Relaxed structures from a DFT study of a Si vacancy near the interface of HfO2 on Si(001)

They can include metastable forms and reference structures, such as a clean host or a free molecule. Learned potentials proposed many of the starting structures, and made any amorphous part.

A periodic cell (H8Hf78O180Si207, charge -2), relaxed in HSE06:
473
Lattice="10.8885 10.8885 0 -10.8885 10.8885 0 -0.3885 -0.5417 31.6355" pbc="T T T"
O 6.505 9.606 0.03
O 1.317 9.344 0.173
O 1.312 20.235 0.186
O 1.155 4.124 0.31
O 1.16 15.025 0.333
Si -3.274 8.395 0.403
Si 7.633 8.41 0.425
Si 0.155 10.481 0.387
Si -5.543 10.72 0.443
Si 0.154 21.377 0.4
Si 5.388 10.754 0.47
Si 2.387 3.076 0.556
Si -0.039 5.191 0.644
Si 2.387 13.968 0.58
Si 2.386 8.23 0.716
Si -5.075 15.875 0.731
Si 5.826 15.86 0.732
Si -0.04 16.083 0.674
Si 2.371 19.113 0.725
Si -3.473 14.081 0.771
Si 7.427 14.071 0.796
Si 1.214 1.319 1.692
Si -1.579 9.494 1.693
Si 9.321 9.499 1.719
Si 1.209 12.202 1.69
Si -1.604 4.052 1.948
Si 3.95 4.118 1.933
Si -4.221 6.803 1.907
Si 6.67 6.809 1.909
Si -6.986 9.518 1.898
Si 3.915 9.532 1.888
Si -4.386 12.236 1.866
Si 6.52 12.244 1.92
Si -1.615 14.932 1.945
Si 3.958 15.005 1.949
Si 1.114 6.753 1.972
Si 1.113 17.641 1.996
Si -2.902 10.875 3.121
Si -0.186 2.613 3.161
Si -5.638 8.13 3.245
Si 5.251 8.137 3.243
Si -0.291 8.16 3.208
Si -8.371 10.912 3.199
Si 2.52 10.912 3.197
Si 8.001 10.874 3.155
Si -0.195 13.496 3.155
Si -0.287 19.051 3.229
Si 2.556 5.448 3.283
Si -2.873 5.484 3.318
Si -5.707 13.559 3.298
Si 5.183 13.567 3.331
Si 2.56 16.335 3.296
Si -2.876 16.369 3.314
Si 1.161 4.024 4.544
Si -4.257 9.526 4.536
Si 1.119 9.53 4.532
Si 6.633 9.519 4.549
Si 1.151 14.909 4.541
Si 1.124 20.421 4.543
Si 3.875 6.817 4.634
Si -7.053 12.22 4.644
Si -1.572 12.202 4.552
Si 9.333 12.207 4.569
Si -4.3 14.961 4.587
Si 6.594 14.972 4.607
Si 3.876 17.707 4.645
Si -1.544 6.823 4.672
Si 3.825 12.218 4.66
Si -1.548 17.703 4.674
Si -0.169 5.406 5.94
Si 2.474 8.172 5.934
Si 5.247 10.847 5.938
Si -5.638 10.854 5.93
Si -0.237 10.857 5.937
Si -2.931 13.581 5.92
Si 7.967 13.585 5.931
Si -0.176 16.288 5.943
Si 2.477 19.065 5.944
Si 2.483 2.704 5.975
Si 5.225 5.419 5.966
Si -2.947 8.185 5.965
Si 7.941 8.169 5.972
Si 10.666 10.858 5.952
Si 2.462 13.594 5.984
Si 5.225 16.32 5.984
Si 1.122 1.341 7.312
Si -1.561 4.063 7.284
Si 3.855 4.063 7.331
Si -4.306 6.821 7.314
Si 1.159 6.779 7.321
Si 6.582 6.792 7.31
Si -7.023 9.516 7.289
Si -1.591 9.523 7.335
Si 3.86 9.5 7.291
Si 9.305 9.509 7.332
Si -4.3 12.23 7.303
Si 1.092 12.227 7.315
Si 6.593 12.224 7.301
Si -1.575 14.944 7.281
Si 3.84 14.959 7.332
Si 1.151 17.667 7.318
Si -2.923 5.445 8.62
Si -8.383 10.874 8.643
Si 2.489 10.869 8.628
Si -2.937 16.305 8.637
Si -0.224 2.709 8.667
Si 2.505 5.42 8.707
Si -0.23 8.141 8.667
Si 5.193 8.121 8.665
Si -5.69 8.161 8.674
Si -2.964 10.878 8.702
Si 7.936 10.863 8.69
Si -5.669 13.577 8.682
Si -0.265 13.587 8.682
Si 5.211 13.577 8.661
Si 2.494 16.323 8.715
Si -0.232 19.015 8.679
Si -1.582 1.355 10.02
Si -4.302 4.1 9.954
Si -1.586 6.775 10.027
Si -9.734 9.506 9.995
Si 1.15 9.512 9.997
Si 6.54 9.484 10.024
Si -7.063 12.224 10.039
Si 3.827 12.205 10.013
Si 1.108 14.93 10.043
Si -4.299 14.97 10.009
Si -1.597 17.639 10.031
Si 1.129 4.048 10.056
Si -7.024 6.81 10.062
Si 3.877 6.764 10.072
Si -4.361 9.528 10.058
Si -1.635 12.26 10.071
Si -0.186 -0.009 11.346
Si -2.949 2.769 11.311
Si -0.207 10.89 11.343
Si 2.48 2.677 11.433
Si -5.645 5.417 11.37
Si -0.22 5.431 11.408
Si 5.226 5.362 11.43
Si -3.003 8.111 11.358
Si 7.868 8.069 11.366
Si -8.393 8.186 11.408
Si 2.494 8.154 11.373
Si 5.159 10.835 11.386
Si -5.736 10.888 11.445
Si -3.018 13.627 11.441
Si 2.479 13.562 11.393
Si -0.249 16.279 11.418
Si -1.618 9.522 12.595
Si 9.286 9.477 12.563
Si 6.52 12.321 12.586
Si -1.611 4.074 12.744
Si 1.197 6.772 12.74
Si 3.882 14.925 12.7
Si 1.174 17.64 12.711
Si 1.108 1.33 12.815
Si 3.851 4.015 12.804
Si 6.55 6.714 12.828
Si -4.333 6.759 12.793
Si 3.827 9.457 12.806
Si 1.13 12.21 12.792
Si -4.513 12.376 12.799
Si -1.62 14.945 12.827
Si -7.097 9.548 12.857
Si 7.921 10.935 13.763
Si -3 10.963 13.818
Si -0.26 8.166 13.93
Si -0.299 18.982 13.926
Si -0.196 2.804 14.117
Si 2.533 5.381 14.146
Si -5.731 8.116 14.141
Si 5.224 13.593 14.096
Si 2.595 16.296 14.08
Si -2.945 5.406 14.162
Si 5.131 8.028 14.188
Si 2.485 10.851 14.182
Si -0.194 13.607 14.171
Si -8.449 10.916 14.303
Si -3.015 16.222 14.255
Si -5.95 13.549 14.428
Si 6.606 9.594 15.093
Si -1.69 1.343 15.212
Si -4.315 9.65 15.174
Si -1.707 12.203 15.31
Si -1.453 6.769 15.373
Si 1.084 9.393 15.413
Si -1.507 17.623 15.407
Si 1.027 20.255 15.355
Si 1.378 3.876 15.519
Si -4.329 4.04 15.547
Si 3.922 12.199 15.515
Si 1.263 14.973 15.496
Si -7.014 6.723 15.614
Si 3.887 6.609 15.722
Si -4.438 14.895 15.687
Si -7.453 12.183 16.12
Si -2.814 8.371 16.399
Si 8.056 8.375 16.375
Si 10.271 10.595 16.445
Si -0.583 10.595 16.539
Si 0.352 5.74 16.561
Si 1.931 7.556 16.615
Si 1.927 18.502 16.621
Si 5.52 10.895 16.702
Si 7.654 13.188 16.704
Si 0.29 16.747 16.686
Si -5.484 10.933 16.791
Si -3.279 13.174 16.783
Si 2.895 13.857 16.857
O 9.12 9.51 17.127
Si 5.124 16.094 17.069
O -1.741 9.5 17.183
O -3.905 7.642 17.317
O 6.918 7.763 17.304
O -4.326 12 17.329
O 6.592 12.031 17.257
Si 5.123 5.107 17.366
O -8.394 12.321 17.509
O 4.017 14.906 17.536
O -0.298 0.38 17.912
H -2.533 2.845 17.889
O 4.977 9.958 17.939
H 2.031 7.976 18.036
O -5.832 9.839 17.996
O -0.281 11.291 18.007
H -2.558 13.697 17.97
H 2.133 18.935 18.021
O -0.046 5.436 18.104
O -6.678 14.885 18.115
O -0.017 16.286 18.201
O 2.366 13.199 18.255
O -5.157 5.745 18.494
O 5.927 5.841 18.622
Hf -4.893 8.011 19.011
Hf 1.163 1.352 19.119
Hf 6.05 7.99 19.083
Hf 9.301 10.197 19.23
Hf -1.642 10.227 19.297
O 7.818 8.925 19.42
O -3.144 8.975 19.399
Hf 1.03 12.267 19.438
O -9.154 10.279 19.484
O 1.72 10.291 19.522
O -0.189 2.814 19.57
O -6.954 7.922 19.582
O 3.966 7.902 19.557
Hf 3.724 9.999 19.677
Hf -7.139 10.06 19.677
Hf -0.702 4.832 19.832
O -2.25 6.142 19.842
O 8.124 11.725 19.785
O -0.264 13.718 19.782
O -2.749 11.797 19.898
O -6.457 12.004 19.88
O -2.223 17.049 19.883
O 4.355 11.96 19.955
O 6.004 13.896 20.011
Hf -6.817 14.177 20.044
Hf -0.704 15.741 19.971
O -4.783 13.92 20.157
Hf 3.974 14.068 20.172
O -0.739 8.751 20.285
O -0.677 19.627 20.251
O -2.324 3.739 20.448
O 2.578 4.672 20.443
Hf -4.008 4.962 20.388
O 2.527 15.458 20.472
Hf -3.959 15.882 20.506
O -0.3 0.392 20.627
O 5.556 9.739 20.582
O -5.363 9.764 20.648
O 2.193 2.113 20.725
O -4.328 7.116 20.706
Hf 6.303 11.804 20.716
O -2.293 14.68 20.697
O 6.613 7.168 20.84
O -0.347 11.259 20.773
Hf -4.583 11.858 20.78
O 2.13 12.87 21.041
O 4.865 15.954 21.027
O 4.902 5.096 21.061
Hf 3.376 6.618 21.096
Hf -2.457 7.827 21.138
Hf 3.389 17.53 21.131
Hf -1.568 2.013 21.162
Hf -2.386 18.754 21.192
Hf -9.992 9.599 21.413
Hf -1.603 12.898 21.389
O 0.374 5.24 21.46
O 1.556 7.637 21.54
Hf 0.899 9.573 21.459
O 2.989 10.084 21.614
O -7.928 10.16 21.595
O 0.417 16.173 21.55
O 1.576 18.556 21.586
O 7.696 9.849 21.89
O -3.186 9.875 21.876
Hf 1.736 3.789 22.136
O 7.456 12.806 22.074
O -3.477 12.821 22.234
O -6.849 13.808 22.224
O 4.074 13.795 22.209
O -6.419 7.698 22.314
O 4.452 7.683 22.311
Hf 1.735 14.694 22.275
O -0.173 2.764 22.425
O -3.91 4.956 22.424
O -1.692 6.345 22.401
O -1.703 17.204 22.45
O -5.572 11.407 22.645
O 5.342 11.398 22.599
O -0.144 13.706 22.564
O -3.943 15.793 22.55
Hf -5.111 9.122 22.726
Hf 5.776 9.067 22.703
Hf -7.591 11.795 22.695
Hf 3.291 11.772 22.69
O -0.646 8.717 22.826
O -0.709 19.581 22.779
O 3.068 5.449 22.896
Hf 0.212 6.734 22.943
O 3.101 16.326 22.93
Hf 0.212 17.649 23.002
O -3.421 7.947 23.221
Hf -5.862 15.403 23.195
Hf 5.1 15.412 23.176
O 7.475 7.951 23.304
O -9.853 10.572 23.264
O 1.122 10.605 23.276
O -1.56 11.634 23.406
O 2.034 2.223 23.53
O 9.222 11.64 23.453
Hf -2.197 9.748 23.688
Hf 8.663 9.725 23.726
O 2.116 13.127 23.661
Hf 0.22 1.463 24.014
O 0.9 5.034 24.011
Hf -2.991 6.001 23.986
Hf 6.92 12.374 23.994
Hf -3.015 16.882 24.038
Hf -4.065 12.372 24.115
Hf 0.294 12.357 24.085
O 0.925 15.922 24.07
O 1.681 7.722 24.312
O 6.138 14.127 24.261
O -4.152 10.348 24.391
O 6.712 10.368 24.41
O 3.386 10.641 24.441
O -7.539 10.65 24.442
O -4.947 14.101 24.433
O 1.68 18.593 24.353
O -5.091 5.976 24.483
O 5.757 5.976 24.526
O -5.859 8.578 24.74
O 5.038 8.587 24.729
O -0.903 6.641 24.809
Hf 2.646 5.986 24.9
Hf 2.676 16.851 24.94
O -0.903 17.531 24.855
O 3.672 4.228 25.044
O 3.755 15.105 25.087
O -2.292 4.409 25.193
Hf -9.2 9.585 25.215
Hf 1.733 9.582 25.205
O -2.294 15.288 25.243
O 0.289 2.843 25.475
O 0.3 13.736 25.548
O -5.699 12.181 25.621
O 5.188 12.273 25.553
Hf -0.326 4.786 25.721
O -1.99 9.598 25.692
O 8.883 9.585 25.714
O -10.107 11.302 25.748
O -3.176 7.028 25.823
Hf 4.888 10.302 25.818
O 0.827 11.293 25.796
O -2.858 12.389 25.782
O 8.025 12.381 25.772
Hf -0.319 15.683 25.774
Hf -6.074 10.243 25.875
O -3.199 17.895 25.881
Hf -5.149 7.235 26.071
Hf 5.707 7.256 26.084
Hf -6.44 13.888 26.334
Hf 4.395 13.85 26.436
O 1.451 5.63 26.507
O -7.168 6.818 26.477
O 3.687 6.819 26.461
Hf -1.407 7.76 26.534
O 1.479 16.526 26.553
Hf -1.435 18.646 26.574
O 0.409 8.715 26.689
O -7.804 9.492 26.749
O 3.146 9.491 26.721
O 0.374 19.624 26.704
Hf -3.043 3.265 26.821
O -4.911 4.134 26.89
Hf -3.029 14.16 26.884
O -4.901 15.038 26.915
O -4.624 9.165 27.037
O 6.277 9.2 27.035
Hf 0.536 1.817 27.303
O 2.577 2.671 27.307
O -1.054 3.37 27.316
Hf -2.819 10.722 27.309
Hf 8.061 10.756 27.304
Hf 0.534 12.702 27.362
O 2.544 13.569 27.369
O -1.052 14.267 27.373
O -0.93 5.979 27.488
O -0.924 16.87 27.521
O -1.005 0.482 27.837
O -1.004 11.36 27.849
O -6.332 11.163 27.941
O 4.561 11.228 27.907
O 7.176 12.587 28.041
Hf 2.355 6.616 28.072
O -4.727 6.7 28.098
O 6.126 6.721 28.122
O -3.712 12.559 28.052
Hf 2.405 17.54 28.11
O -1.908 8.883 28.19
O 8.949 8.884 28.222
O -9.406 11.096 28.529
O 1.493 11.089 28.548
O 3.715 5.252 28.642
O -3.007 4.311 28.713
Hf -0.009 9.7 28.672
Hf 3.182 9.912 28.699
O -3.024 15.208 28.748
O 3.731 16.153 28.675
Hf -0.03 20.607 28.679
Hf -7.736 9.919 28.771
O -6.105 13.803 28.805
O 4.774 13.822 28.789
Hf -4.981 4.852 28.876
O 1.713 8.43 28.938
Hf -5.006 15.758 28.889
O 0.585 2.953 29.046
Hf -0.749 4.601 28.988
O -9.213 8.447 28.97
Hf -0.732 15.511 29.032
Hf 2.559 3.579 29.132
O 0.58 13.858 29.101
O 1.253 5.327 29.166
O -6.503 8.405 29.219
Hf -4.526 8.449 29.157
Hf 6.427 8.476 29.159
O -3.908 10.394 29.178
O 6.995 10.434 29.178
Hf 2.548 14.503 29.182
O 1.266 16.246 29.197
O 4.466 8.517 29.289
Hf -5.199 12.019 29.269
Hf 5.695 12.034 29.274
O -3.424 7.372 30.515
O 7.492 7.391 30.537
O -0.641 10.232 30.496
O 10.244 10.248 30.511
O -6.434 10.849 30.645
O 4.536 10.943 30.698
O -5.475 4.833 30.801
O -8.124 13.329 30.765
O 2.773 13.351 30.793
O -5.514 15.753 30.806
O -1.091 5.094 30.884
H -3.637 13.195 30.931
O -1.089 16.007 30.918
H 7.255 13.173 30.959
H 2.653 7.005 31.203
H 2.637 17.888 31.213
O -4.82 9.025 31.626

A periodic cell (H8Hf78O180Si207, charge -3, net moment 1 μB), relaxed in HSE06:
473
Lattice="10.8885 10.8885 0 -10.8885 10.8885 0 -0.3885 -0.5417 31.6355" pbc="T T T"
O -4.316 9.628 0.083
O 6.576 9.634 0.091
O 1.392 9.367 0.167
O 1.394 20.254 0.176
O 1.208 4.137 0.329
O 1.213 15.034 0.33
Si -3.209 8.41 0.421
Si 7.679 8.413 0.424
Si 0.202 10.472 0.391
Si 0.201 21.357 0.397
Si -5.402 10.792 0.542
Si 5.492 10.799 0.548
Si 2.423 3.064 0.565
Si 2.42 13.953 0.577
Si 0.005 5.194 0.658
Si 2.458 8.249 0.706
Si 5.876 15.849 0.736
Si -5.014 15.854 0.737
Si 0.004 16.085 0.667
Si 2.457 19.134 0.716
Si -3.392 14.078 0.798
Si 7.497 14.074 0.805
Si 1.254 1.31 1.692
Si -1.503 9.479 1.718
Si 9.385 9.478 1.726
Si 1.25 12.198 1.694
Si 4.012 4.094 1.934
Si -4.165 6.8 1.902
Si 6.725 6.803 1.905
Si -6.905 9.541 1.9
Si 3.983 9.543 1.893
Si 4.014 14.983 1.939
Si -1.546 4.053 1.968
Si 1.186 6.762 1.961
Si -4.265 12.263 1.969
Si 6.625 12.263 1.982
Si -1.548 14.94 1.969
Si 1.185 17.65 1.971
Si -0.128 2.61 3.17
Si -5.574 8.134 3.244
Si 5.312 8.136 3.242
Si -0.212 8.153 3.22
Si -8.311 10.913 3.198
Si -2.799 10.867 3.169
Si 2.576 10.911 3.195
Si 8.091 10.866 3.178
Si -0.132 13.496 3.169
Si -0.213 19.041 3.229
Si 2.623 5.445 3.272
Si -2.818 5.489 3.322
Si -5.64 13.573 3.337
Si 5.248 13.574 3.344
Si 2.624 16.332 3.277
Si -2.818 16.377 3.322
Si 1.227 4.024 4.539
Si -4.186 9.517 4.545
Si 1.19 9.529 4.539
Si 6.699 9.515 4.549
Si 1.224 14.909 4.538
Si 1.191 20.418 4.543
Si -6.947 6.812 4.635
Si 3.94 6.813 4.631
Si -1.483 12.2 4.585
Si 9.408 12.201 4.588
Si -4.234 14.976 4.61
Si 6.655 14.978 4.614
Si -1.477 6.818 4.671
Si -6.994 12.217 4.652
Si 3.89 12.213 4.652
Si -1.48 17.703 4.676
Si -2.861 2.694 5.929
Si -0.106 5.401 5.937
Si -8.344 8.168 5.937
Si 2.542 8.169 5.935
Si -5.572 10.848 5.929
Si 5.31 10.846 5.931
Si -2.862 13.581 5.927
Si -0.109 16.282 5.937
Si 2.546 2.706 5.976
Si -5.599 5.432 5.983
Si 5.288 5.431 5.978
Si -2.875 8.176 5.968
Si 8.007 8.17 5.971
Si -0.151 10.852 5.957
Si 10.739 10.853 5.96
Si 2.538 13.588 5.974
Si 1.19 1.34 7.313
Si -1.498 4.058 7.279
Si 3.919 4.065 7.329
Si -4.234 6.81 7.311
Si 1.221 6.776 7.316
Si 6.649 6.803 7.313
Si -6.956 9.505 7.282
Si -1.516 9.512 7.335
Si 3.928 9.502 7.287
Si 9.368 9.508 7.331
Si -4.232 12.224 7.299
Si 1.183 12.224 7.317
Si 6.653 12.221 7.296
Si -1.501 14.941 7.282
Si 3.912 14.946 7.322
Si 1.218 17.659 7.311
Si -2.856 5.434 8.623
Si -8.315 10.866 8.631
Si 2.563 10.86 8.638
Si -2.864 16.311 8.626
Si -0.164 2.706 8.662
Si 2.567 5.422 8.701
Si -5.62 8.144 8.661
Si -0.164 8.129 8.673
Si 5.261 8.136 8.663
Si -2.889 10.867 8.689
Si 7.994 10.864 8.684
Si -5.601 13.575 8.668
Si -0.174 13.584 8.669
Si 5.278 13.572 8.662
Si 2.562 16.302 8.695
Si -0.168 19.009 8.666
Si -1.527 1.355 10.01
Si 1.19 4.048 10.044
Si -4.233 4.089 9.96
Si -6.952 6.776 10.033
Si -1.518 6.758 10.033
Si -9.671 9.497 9.977
Si -4.282 9.505 10.034
Si 1.218 9.498 10.004
Si 6.605 9.493 10.029
Si -6.992 12.216 10.017
Si -1.533 12.243 10.037
Si 3.895 12.205 10.018
Si 1.18 14.93 10.044
Si -4.225 14.972 9.984
Si -1.53 17.643 10.029
Si 3.937 6.78 10.053
Si -0.13 -0.013 11.318
Si -2.88 2.763 11.323
Si 2.546 2.674 11.401
Si -5.583 5.4 11.371
Si -0.155 5.413 11.418
Si 5.301 5.389 11.385
Si -8.327 8.145 11.354
Si -2.941 8.09 11.358
Si 2.552 8.138 11.387
Si 7.941 8.082 11.364
Si 5.224 10.842 11.394
Si -5.66 10.863 11.396
Si -0.144 10.868 11.35
Si -2.893 13.631 11.369
Si 2.537 13.552 11.398
Si -0.176 16.29 11.415
Si -1.548 9.484 12.604
Si 9.354 9.493 12.567
Si 6.582 12.325 12.601
Si 3.932 4.036 12.729
Si -4.35 12.343 12.668
Si 3.933 14.918 12.703
Si 1.235 17.657 12.711
Si 1.177 1.311 12.77
Si -1.534 4.054 12.768
Si -4.267 6.736 12.798
Si 1.261 6.742 12.764
Si 6.615 6.725 12.809
Si -7.024 9.487 12.769
Si 3.879 9.465 12.802
Si 1.183 12.198 12.798
Si -1.545 14.947 12.803
Si -2.94 10.925 13.806
Si 7.99 10.946 13.777
Si -0.206 19.036 13.942
Si -0.214 8.12 13.962
Si -0.11 2.76 14.126
Si -5.68 8.097 14.122
Si 5.266 13.585 14.106
Si 2.637 16.293 14.074
Si 2.627 5.346 14.15
Si -2.889 5.379 14.181
Si 5.198 8.05 14.166
Si 2.523 10.832 14.197
Si -8.327 10.88 14.168
Si -5.707 13.574 14.191
Si -0.152 13.599 14.166
Si -2.928 16.245 14.221
Si 6.662 9.61 15.096
Si -1.628 1.34 15.245
Si -4.278 9.633 15.17
Si -1.679 12.193 15.293
Si -1.415 6.732 15.426
Si -9.763 9.434 15.38
Si 1.109 9.374 15.437
Si -1.446 17.663 15.386
Si 1.461 3.844 15.533
Si 3.951 12.196 15.523
Si 1.29 14.981 15.488
Si -4.298 4.03 15.563
Si -6.975 6.718 15.603
Si -7.165 12.342 15.612
Si -4.357 14.925 15.63
Si 3.941 6.653 15.69
Si -2.815 8.345 16.41
Si 8.114 8.401 16.385
Si -0.582 10.579 16.538
Si 10.34 10.623 16.518
Si 0.389 5.684 16.628
Si 1.961 7.526 16.627
Si 1.972 18.511 16.61
Si 5.547 10.891 16.706
Si -5.497 10.97 16.712
Si 7.69 13.185 16.722
Si 0.318 16.762 16.68
Si -3.262 13.179 16.752
Si 2.9 13.853 16.853
Si 5.136 16.088 17.074
O -1.742 9.487 17.18
O 9.185 9.516 17.151
Si 5.189 5.199 17.284
O -3.957 7.685 17.321
O 6.956 7.802 17.295
O -4.343 12.031 17.281
O 6.631 12.018 17.259
O 4.02 14.902 17.529
H -2.511 2.841 17.915
O 4.984 9.949 17.933
H -2.545 13.686 17.947
O -0.278 0.416 17.988
O 4.227 4.146 18.003
H 2.091 7.952 18.041
O -5.977 9.975 17.953
O -0.313 11.298 17.998
H 2.182 18.923 18.014
O -0.037 5.345 18.154
O 2.34 13.201 18.241
O -0.04 16.296 18.183
O -5.162 5.742 18.499
O -8.346 13.063 18.535
O -4.909 16.776 18.573
Hf -4.931 8.036 19.042
Hf 6.035 8.018 19.064
Hf -1.684 10.233 19.287
Hf 9.275 10.221 19.286
Hf 1.055 1.388 19.393
O -3.168 8.968 19.396
O 7.786 8.955 19.427
Hf 0.996 12.264 19.424
O 3.938 7.895 19.539
O -9.236 10.244 19.548
O 1.68 10.286 19.493
O -6.993 7.902 19.578
Hf -7.23 10.031 19.715
Hf 3.683 9.985 19.665
O -0.307 2.81 19.782
O -2.286 6.138 19.833
O 8.077 11.753 19.831
O -0.308 13.714 19.764
Hf -7.038 14.07 19.756
Hf -0.749 4.823 19.913
O -2.815 11.783 19.887
O 4.312 11.951 19.938
Hf -0.782 15.736 19.932
O -2.292 17.047 19.869
O 5.966 13.893 19.993
O -6.613 11.945 20.137
O -4.934 13.888 20.056
Hf 3.941 14.059 20.173
O -0.717 19.59 20.241
O -0.775 8.748 20.262
Hf -4.048 4.955 20.4
O 2.476 4.506 20.458
O 2.486 15.447 20.466
Hf -4.07 15.865 20.45
O -2.385 3.76 20.576
O -5.392 9.729 20.602
O 5.512 9.739 20.573
O -2.387 14.654 20.606
O -4.359 7.114 20.709
Hf 6.252 11.801 20.722
O -0.457 0.313 20.798
O 6.56 7.199 20.838
O -0.395 11.259 20.752
Hf -4.667 11.909 20.776
O 4.834 5.16 21.027
O 2.087 12.865 21.027
O 4.82 15.934 21.026
Hf 3.338 6.587 21.081
Hf -2.481 7.823 21.143
Hf 3.34 17.503 21.126
O 1.919 1.839 21.182
Hf -2.423 18.731 21.183
Hf -1.648 2.002 21.317
Hf -1.667 12.9 21.344
Hf 0.845 9.549 21.437
Hf -10.041 9.557 21.447
O 0.36 5.226 21.512
O 1.491 7.627 21.529
O 0.338 16.133 21.517
O 2.924 10.083 21.591
O 1.515 18.497 21.59
O -7.969 10.051 21.658
O -3.232 9.833 21.875
O 7.644 9.845 21.895
O 7.334 12.817 22.116
Hf 1.709 3.725 22.231
O -3.536 12.852 22.204
O -6.957 13.83 22.195
O 4.051 13.758 22.204
Hf 1.663 14.672 22.248
O -6.448 7.651 22.305
O 4.356 7.708 22.276
O -3.979 4.949 22.449
O -1.743 6.316 22.398
O -1.769 17.16 22.434
O -0.216 13.686 22.542
O -4.01 15.77 22.501
O -0.246 2.787 22.573
O 5.278 11.347 22.608
O -5.6 11.399 22.643
Hf -7.647 11.833 22.613
Hf 5.735 9.038 22.675
Hf -5.166 9.105 22.697
Hf 3.241 11.751 22.682
O -0.719 8.688 22.799
O -0.787 19.527 22.763
O 3.019 5.46 22.893
Hf 0.168 6.712 22.95
O 3.046 16.289 22.919
Hf 0.143 17.605 22.985
Hf -5.933 15.378 23.134
O -3.474 7.926 23.237
Hf 5.044 15.386 23.188
O 7.431 7.934 23.305
O -9.966 10.489 23.335
O 1.047 10.567 23.268
O -1.642 11.619 23.389
O 9.148 11.655 23.456
O 2.046 13.103 23.632
O 2.043 2.169 23.705
Hf -2.258 9.725 23.685
Hf 8.621 9.719 23.71
O 0.864 5.013 24.042
Hf -3.052 5.988 23.991
Hf 6.847 12.353 24.03
O 0.859 15.885 24.04
Hf -3.094 16.852 24.006
Hf 0.203 1.434 24.066
Hf 0.222 12.332 24.055
Hf -4.119 12.362 24.082
O 1.622 7.702 24.31
O 6.066 14.112 24.313
O 1.616 18.551 24.345
O -4.212 10.332 24.394
O 6.662 10.344 24.424
O -7.595 10.602 24.431
O 3.317 10.626 24.438
O -5.007 14.084 24.392
O -5.158 5.95 24.5
O 5.689 5.96 24.491
O -5.898 8.542 24.72
O 4.983 8.553 24.706
O -0.963 6.619 24.812
O -0.966 17.498 24.841
Hf 2.605 5.968 24.899
Hf 2.614 16.816 24.917
O 3.617 4.216 25.033
O 3.684 15.069 25.078
O -2.345 4.392 25.204
Hf -9.246 9.564 25.17
Hf 1.661 9.564 25.176
O -2.363 15.257 25.204
O 0.222 2.814 25.525
O 0.231 13.705 25.52
O -5.734 12.172 25.614
O 5.139 12.235 25.557
Hf -0.381 4.761 25.731
O -2.043 9.571 25.686
O 8.838 9.565 25.702
Hf -0.397 15.647 25.744
O -3.244 6.994 25.848
Hf -6.113 10.229 25.816
Hf 4.845 10.261 25.79
O -10.138 11.266 25.803
O 0.755 11.271 25.775
O -2.911 12.373 25.76
O 7.975 12.369 25.787
O -3.26 17.847 25.876
Hf -5.22 7.217 26.077
Hf 5.652 7.221 26.068
Hf -6.506 13.866 26.314
Hf 4.35 13.829 26.425
O 1.4 5.603 26.508
O -7.243 6.767 26.475
O 3.64 6.784 26.476
Hf -1.471 7.736 26.53
O 1.404 16.454 26.517
Hf -1.495 18.617 26.553
O 0.344 8.701 26.682
O -7.823 9.414 26.715
O 3.096 9.432 26.682
O 0.321 19.573 26.706
Hf -3.102 3.266 26.834
Hf -3.101 14.146 26.856
O -4.968 15.034 26.889
O 5.915 15.024 26.891
O -4.678 9.156 27.026
O 6.212 9.169 27.021
Hf 0.484 1.791 27.333
O 2.518 2.656 27.316
O -1.12 3.348 27.35
Hf -2.885 10.729 27.278
Hf 8.014 10.752 27.291
Hf 0.47 12.678 27.335
O 2.482 13.542 27.35
O -1.119 14.236 27.346
O -0.975 5.96 27.495
O -0.98 16.838 27.505
O -1.061 11.332 27.841
O -1.056 0.447 27.856
O -6.408 11.165 27.937
O 4.49 11.206 27.909
O -3.753 12.569 28.031
O 7.138 12.592 28.049
Hf 2.279 6.573 28.066
O -4.835 6.713 28.125
O 6.043 6.718 28.128
Hf 2.277 17.459 28.068
O 8.89 8.85 28.211
O -1.976 8.853 28.192
O -9.454 11.049 28.544
O 1.436 11.056 28.519
Hf 3.104 9.865 28.619
O -3.075 4.33 28.716
O 3.655 5.249 28.686
Hf -0.079 9.676 28.657
Hf -7.797 9.852 28.66
O -3.075 15.206 28.727
O 3.643 16.134 28.696
Hf -0.083 20.558 28.661
O -6.16 13.808 28.781
O 4.708 13.81 28.766
Hf -5.057 4.851 28.87
O 1.659 8.386 28.914
Hf -5.069 15.742 28.874
O 1.647 19.26 28.934
Hf -0.807 4.582 29.001
Hf -0.821 15.468 29.015
O 0.534 2.925 29.074
Hf 2.511 3.557 29.14
Hf 6.402 8.473 29.147
O -3.924 10.415 29.14
O 6.958 10.428 29.14
O 0.507 13.809 29.089
O 1.19 5.296 29.171
Hf -4.502 8.47 29.155
Hf 2.479 14.456 29.169
O 1.177 16.187 29.181
Hf -5.258 12.014 29.255
Hf 5.639 12.021 29.263
O -6.446 8.579 29.381
O 4.457 8.618 29.369
O -3.4 7.398 30.524
O 7.488 7.403 30.527
O -0.642 10.195 30.507
O 10.238 10.182 30.515
O -5.48 4.811 30.806
O -6.224 11.053 30.822
O 4.682 11.076 30.834
O -8.131 13.303 30.757
O 2.753 13.301 30.768
O -5.482 15.719 30.81
O -1.093 5.071 30.911
O -1.097 15.966 30.922
H -3.546 13.163 30.975
H 7.332 13.153 30.981
H 2.719 7.025 31.189
H 2.718 17.906 31.203
